Relaxed crystal structures

Pd4Al (P213), relaxed in r2SCAN+rVV10:
{"group": "P2_13", "cell": {"a": 6.624}, "sites": [["Pd", "4a", 0.063, 0.063, 0.063], ["Pd", "12b", 0.0433, 0.8714, 0.6991], ["Al", "4a", 0.69, 0.69, 0.69]]}

Ca2Pd3Al (R-3m), relaxed in r2SCAN+rVV10:
{"group": "R-3m", "cell": {"a": 5.641, "c": 12.155}, "sites": [["Ca", "6c", 0, 0, 0.3722], ["Pd", "9d", 0.5, 0, 0.5], ["Al", "3a", 0, 0, 0]]}

Ca2Pd3Al (R-3m), relaxed in PBEsol:
{"group": "R-3m", "cell": {"a": 5.611, "c": 12.158}, "sites": [["Ca", "6c", 0, 0, 0.3728], ["Pd", "9d", 0.5, 0, 0.5], ["Al", "3a", 0, 0, 0]]}

La2Pd4Al3 (Cmce), relaxed in r2SCAN+rVV10:
{"group": "Cmce", "cell": {"a": 5.748, "b": 15.973, "c": 7.47}, "sites": [["La", "8f", 0, 0.1067, 0.4168], ["Pd", "8e", 0.25, 0.4318, 0.25], ["Pd", "8f", 0, 0.1818, 0.017], ["Al", "4a", 0, 0, 0], ["Al", "8e", 0.25, 0.2691, 0.25]]}

TiPdAl (P63/mmc), relaxed in r2SCAN+rVV10:
{"group": "P6_3/mmc", "cell": {"a": 4.417, "c": 5.399}, "sites": [["Ti", "2a", 0, 0, 0], ["Pd", "2c", "1/3", "2/3", 0.25], ["Al", "2d", "1/3", "2/3", 0.75]]}

Pd3Pt4Al (I4/mmm), relaxed in r2SCAN+rVV10:
{"group": "I4/mmm", "cell": {"a": 3.891, "c": 15.506}, "sites": [["Pd", "2a", 0, 0, 0], ["Pd", "4e", 0, 0, 0.2476], ["Pt", "8g", 0, 0.5, 0.1207], ["Al", "2b", 0, 0, 0.5]]}

Ca2Pd4Al3 (Cmce), relaxed in r2SCAN+rVV10:
{"group": "Cmce", "cell": {"a": 5.649, "b": 15.193, "c": 7.475}, "sites": [["Ca", "8f", 0, 0.1056, 0.4122], ["Pd", "8e", 0.25, 0.436, 0.25], ["Pd", "8f", 0, 0.1819, 0.019], ["Al", "4a", 0, 0, 0], ["Al", "8e", 0.25, 0.2708, 0.25]]}
